Relaxed crystal structures

Ni4P (P-421c), relaxed in PBE:
{"group": "P-42_1c", "cell": {"a": 4.669, "c": 5.142}, "sites": [["Ni", "8e", 0.3739, 0.2374, 0.1574], ["P", "2a", 0, 0, 0]]}

Ni5P (Cmcm), relaxed in PBE:
{"group": "Cmcm", "cell": {"a": 3.484, "b": 7.837, "c": 9.649}, "sites": [["Ni", "4c", 0, 0.2531, 0.25], ["Ni", "8f", 0, 0.5508, 0.1222], ["Ni", "8f", 0, 0.8449, 0.0421], ["P", "4c", 0, 0.9577, 0.25]]}

Ni6P (Cmcm), relaxed in PBE:
{"group": "Cmcm", "cell": {"a": 3.464, "b": 7.863, "c": 11.297}, "sites": [["Ni", "4c", 0, 0.1049, 0.25], ["Ni", "8f", 0, 0.4024, 0.1405], ["Ni", "8f", 0, 0.6975, 0.0715], ["Ni", "4a", 0, 0, 0], ["P", "4c", 0, 0.81, 0.25]]}

Ni6P (Pmmn), relaxed in PBE:
{"group": "Pmmn", "origin": 2, "cell": {"a": 3.592, "b": 7.874, "c": 5.564}, "sites": [["Ni", "2a", 0.25, 0.25, 0.0672], ["Ni", "2b", 0.25, 0.75, 0.2492], ["Ni", "4e", 0.25, 0.0941, 0.4552], ["Ni", "4e", 0.25, 0.9776, 0.8633], ["P", "2b", 0.25, 0.75, 0.6453]]}

Ni11P2 (C2/m), relaxed in PBE:
{"group": "C2/m", "cell": {"a": 7.852, "b": 3.477, "c": 10.722, "beta": 102.68}, "sites": [["Ni", "2a", 0, 0, 0], ["Ni", "4i", 0.7201, 0, 0.0771], ["Ni", "4i", 0.4465, 0, 0.1511], ["Ni", "4i", 0.1837, 0, 0.2661], ["Ni", "4i", 0.518, 0, 0.3872], ["Ni", "4i", 0.8332, 0, 0.4609], ["P", "4i", 0.8903, 0, 0.2706]]}

Ni8P (I4/mmm), relaxed in PBE:
{"group": "I4/mmm", "cell": {"a": 7.392, "c": 3.541}, "sites": [["P", "2a", 0, 0, 0], ["Ni", "8h", 0.3361, 0.3361, 0], ["Ni", "8i", 0.3303, 0, 0]]}

Ni4P (Cmcm), relaxed in PBE:
{"group": "Cmcm", "cell": {"a": 3.516, "b": 7.903, "c": 7.998}, "sites": [["Ni", "4c", 0, 0.406, 0.25], ["Ni", "8f", 0, 0.6989, 0.0946], ["Ni", "4a", 0, 0, 0], ["P", "4c", 0, 0.1184, 0.25]]}
